Relaxed structures: Hf4Mn

Films of Hf4Mn were cut with (110) or (101) faces. Each has the bulk's composition, and bare surfaces. The in-plane lattice was held at the bulk's, and all atoms relaxed.

Hf4Mn (I4/m), relaxed in MS-B86bl (VASP):
{"group": "I4/m", "cell": {"a": 7.772, "c": 3.211}, "sites": [["Hf", "8h", 0.0838, 0.7326, 0.5], ["Mn", "2a", 0, 0, 0]]}

The (110) surface of Hf4Mn (I4/m), 10.9 Å film, relaxed in r2SCAN (our DFT code):
10
Lattice="5.7507 0.0033 0 -0.9092 3.1 0 0 0 22.2858" pbc="T T F"
Hf 3.926 2.835 6.618
Hf 1.945 0.571 7.396
Mn 5.228 1.533 8.369
Hf 2.871 2.525 9.479
Hf 0.91 0.267 10.252
Hf 4.386 1.286 12.034
Hf 1.516 2.128 12.807
Mn 0.068 0.02 13.917
Hf 3.351 0.983 14.889
Hf 0.461 1.819 15.668

The (110) surface of Hf4Mn (I4/m), 10.9 Å film, relaxed in PBEsol (our DFT code):
10
Lattice="5.6782 -0.0011 0 -0.9001 3.069 0 0 0 22.2858" pbc="T T F"
Hf 3.938 2.822 6.655
Hf 1.977 0.58 7.422
Mn 5.184 1.52 8.391
Hf 2.862 2.506 9.49
Hf 0.928 0.272 10.277
Hf 4.3 1.261 12.009
Hf 1.466 2.096 12.796
Mn 0.045 0.013 13.894
Hf 3.251 0.954 14.864
Hf 0.39 1.781 15.631

The (110) surface of Hf4Mn (I4/m), 10.9 Å film, relaxed in r2SCAN+rVV10 (our DFT code):
10
Lattice="5.7248 0.0006 0 -0.9066 3.0911 0 0 0 22.2858" pbc="T T F"
Hf 3.909 2.825 6.624
Hf 1.938 0.568 7.406
Mn 5.204 1.526 8.38
Hf 2.859 2.517 9.485
Hf 0.911 0.267 10.261
Hf 4.361 1.279 12.025
Hf 1.506 2.12 12.801
Mn 0.067 0.02 13.906
Hf 3.334 0.978 14.88
Hf 0.456 1.812 15.662

The (110) surface of Hf4Mn (I4/m), 10.9 Å film, relaxed in MS-B86bl (VASP):
10
Lattice="5.7251 0.0061 0 -0.9037 3.0812 0 0 0 22.2858" pbc="T T F"
Hf 3.901 2.817 6.61
Hf 1.928 0.565 7.403
Mn 5.208 1.528 8.367
Hf 2.869 2.515 9.464
Hf 0.922 0.27 10.265
Hf 4.352 1.276 12.021
Hf 1.5 2.113 12.821
Mn 0.065 0.019 13.919
Hf 3.346 0.981 14.883
Hf 0.469 1.811 15.676
